Relaxed crystal structures

Cs2Cu6P5 (I4/mmm), relaxed in r2SCAN:
{"group": "I4/mmm", "cell": {"a": 3.935, "c": 33.712}, "sites": [["Cs", "4e", 0, 0, 0.1446], ["Cu", "4d", 0, 0.5, 0.25], ["Cu", "8g", 0, 0.5, 0.0407], ["P", "2a", 0, 0, 0], ["P", "4e", 0, 0, 0.2848], ["P", "4e", 0, 0, 0.4249]]}

K2Cu6P5 (I4/mmm), relaxed in r2SCAN:
{"group": "I4/mmm", "cell": {"a": 3.905, "c": 30.553}, "sites": [["K", "4e", 0, 0, 0.1471], ["Cu", "4d", 0, 0.5, 0.25], ["Cu", "8g", 0, 0.5, 0.045], ["P", "2a", 0, 0, 0], ["P", "4e", 0, 0, 0.2894], ["P", "4e", 0, 0, 0.4161]]}

Cs2Cu6S5 (I4/mmm), relaxed in r2SCAN:
{"group": "I4/mmm", "cell": {"a": 3.926, "c": 33.607}, "sites": [["Cs", "4e", 0, 0, 0.1461], ["Cu", "4d", 0, 0.5, 0.25], ["Cu", "8g", 0, 0.5, 0.0429], ["S", "2a", 0, 0, 0], ["S", "4e", 0, 0, 0.2885], ["S", "4e", 0, 0, 0.422]]}

Cs2Rh2Cu4P5 (I4/mmm), relaxed in r2SCAN:
{"group": "I4/mmm", "cell": {"a": 3.914, "c": 34.276}, "sites": [["Cs", "4e", 0, 0, 0.1408], ["Rh", "4d", 0, 0.5, 0.25], ["Cu", "8g", 0, 0.5, 0.04], ["P", "2a", 0, 0, 0], ["P", "4e", 0, 0, 0.2866], ["P", "4e", 0, 0, 0.4257]]}

Cs2Rh2Cu4As5 (I4/mmm), relaxed in r2SCAN:
{"group": "I4/mmm", "cell": {"a": 4.031, "c": 35.137}, "sites": [["Cs", "4e", 0, 0, 0.141], ["Rh", "4d", 0, 0.5, 0.25], ["Cu", "8g", 0, 0.5, 0.0407], ["As", "2a", 0, 0, 0], ["As", "4e", 0, 0, 0.2884], ["As", "4e", 0, 0, 0.4233]]}

Cs2Rh2Cu4P5 (I4/mmm), relaxed in PBEsol:
{"group": "I4/mmm", "cell": {"a": 3.883, "c": 33.538}, "sites": [["Cs", "4e", 0, 0, 0.1412], ["Rh", "4d", 0, 0.5, 0.25], ["Cu", "8g", 0, 0.5, 0.0405], ["P", "2a", 0, 0, 0], ["P", "4e", 0, 0, 0.2877], ["P", "4e", 0, 0, 0.4243]]}

Cs2Ir2Cu4P5 (I4/mmm), relaxed in PBEsol:
{"group": "I4/mmm", "cell": {"a": 3.905, "c": 33.406}, "sites": [["Cs", "4e", 0, 0, 0.1409], ["Ir", "4d", 0, 0.5, 0.25], ["Cu", "8g", 0, 0.5, 0.0405], ["P", "2a", 0, 0, 0], ["P", "4e", 0, 0, 0.2883], ["P", "4e", 0, 0, 0.4245]]}

Cs2Ni2Cu4P5 (I4/mmm), relaxed in PBEsol:
{"group": "I4/mmm", "cell": {"a": 3.867, "c": 32.876}, "sites": [["Cs", "4e", 0, 0, 0.1454], ["Ni", "4d", 0, 0.5, 0.25], ["Cu", "8g", 0, 0.5, 0.0414], ["P", "2a", 0, 0, 0], ["P", "4e", 0, 0, 0.2821], ["P", "4e", 0, 0, 0.4223]]}

Rb2Rh2Cu4P5 (I4/mmm), relaxed in r2SCAN:
{"group": "I4/mmm", "cell": {"a": 3.901, "c": 32.828}, "sites": [["Rb", "4e", 0, 0, 0.1414], ["Rh", "4d", 0, 0.5, 0.25], ["Cu", "8g", 0, 0.5, 0.0419], ["P", "2a", 0, 0, 0], ["P", "4e", 0, 0, 0.2885], ["P", "4e", 0, 0, 0.422]]}

Ba2Rh2Cu4P5 (I4/mmm), relaxed in r2SCAN:
{"group": "I4/mmm", "cell": {"a": 3.936, "c": 30.586}, "sites": [["Ba", "4e", 0, 0, 0.1402], ["Rh", "4d", 0, 0.5, 0.25], ["Cu", "8g", 0, 0.5, 0.044], ["P", "2a", 0, 0, 0], ["P", "4e", 0, 0, 0.2912], ["P", "4e", 0, 0, 0.4153]]}

Ba2Ru2Cu4P5 (I4/mmm), relaxed in r2SCAN:
{"group": "I4/mmm", "cell": {"a": 3.994, "c": 29.826}, "sites": [["Ba", "4e", 0, 0, 0.143], ["Ru", "4d", 0, 0.5, 0.25], ["Cu", "8g", 0, 0.5, 0.0449], ["P", "2a", 0, 0, 0], ["P", "4e", 0, 0, 0.2883], ["P", "4e", 0, 0, 0.4152]]}

Ba2Ru2Cu4As5 (I4/mmm), relaxed in r2SCAN:
{"group": "I4/mmm", "cell": {"a": 4.13, "c": 30.344}, "sites": [["Ba", "4e", 0, 0, 0.1438], ["Ru", "4d", 0, 0.5, 0.25], ["Cu", "8g", 0, 0.5, 0.0458], ["As", "2a", 0, 0, 0], ["As", "4e", 0, 0, 0.2909], ["As", "4e", 0, 0, 0.4126]]}

Ba2Ru2Cu4As3P2 (I4/mmm), relaxed in r2SCAN:
{"group": "I4/mmm", "cell": {"a": 4.063, "c": 30.277}, "sites": [["Ba", "4e", 0, 0, 0.1471], ["Ru", "4d", 0, 0.5, 0.25], ["Cu", "8g", 0, 0.5, 0.0466], ["As", "2a", 0, 0, 0], ["P", "4e", 0, 0, 0.2866], ["As", "4e", 0, 0, 0.4106]]}

Ba2Os2Cu4P5 (I4/mmm), relaxed in r2SCAN:
{"group": "I4/mmm", "cell": {"a": 3.994, "c": 29.976}, "sites": [["Ba", "4e", 0, 0, 0.1431], ["Os", "4d", 0, 0.5, 0.25], ["Cu", "8g", 0, 0.5, 0.0448], ["P", "2a", 0, 0, 0], ["P", "4e", 0, 0, 0.2897], ["P", "4e", 0, 0, 0.4157]]}

Ba2Os2Cu4As3P2 (I4/mmm), relaxed in r2SCAN:
{"group": "I4/mmm", "cell": {"a": 4.067, "c": 30.364}, "sites": [["Ba", "4e", 0, 0, 0.1474], ["Os", "4d", 0, 0.5, 0.25], ["Cu", "8g", 0, 0.5, 0.0466], ["As", "2a", 0, 0, 0], ["P", "4e", 0, 0, 0.2876], ["As", "4e", 0, 0, 0.411]]}

Ba2Os2Cu4P5 (I4/mmm), relaxed in PBEsol:
{"group": "I4/mmm", "cell": {"a": 3.966, "c": 29.378}, "sites": [["Ba", "4e", 0, 0, 0.1433], ["Os", "4d", 0, 0.5, 0.25], ["Cu", "8g", 0, 0.5, 0.0453], ["P", "2a", 0, 0, 0], ["P", "4e", 0, 0, 0.2911], ["P", "4e", 0, 0, 0.4144]]}

Ba2Ru2Cu4P5 (P4/mmm), relaxed in r2SCAN:
{"group": "P4/mmm", "cell": {"a": 3.99, "c": 29.886}, "sites": [["Ba", "1a", 0, 0, 0], ["P", "2h", 0.5, 0.5, 0.0616], ["Cu", "4i", 0, 0.5, 0.101], ["P", "2g", 0, 0, 0.1456], ["Cu", "4i", 0, 0.5, 0.1908], ["P", "2h", 0.5, 0.5, 0.2307], ["Ba", "2g", 0, 0, 0.2888], ["P", "2h", 0.5, 0.5, 0.3583], ["Ru", "4i", 0, 0.5, 0.3966], ["P", "2g", 0, 0, 0.4352], ["Ba", "1d", 0.5, 0.5, 0.5]]}

Ba2Ru2Cu4P5 (I4mm), relaxed in r2SCAN:
{"group": "I4mm", "cell": {"a": 3.987, "c": 29.879}, "sites": [["P", "2a", 0, 0, 0], ["Ru", "4b", 0, 0.5, 0.0392], ["P", "2a", 0, 0, 0.5777], ["Ba", "2a", 0, 0, 0.1462], ["P", "2a", 0, 0, 0.7032], ["Cu", "4b", 0, 0.5, 0.2447], ["P", "2a", 0, 0, 0.285], ["Ba", "2a", 0, 0, 0.8471], ["P", "2a", 0, 0, 0.4084], ["Cu", "4b", 0, 0.5, 0.4477]]}
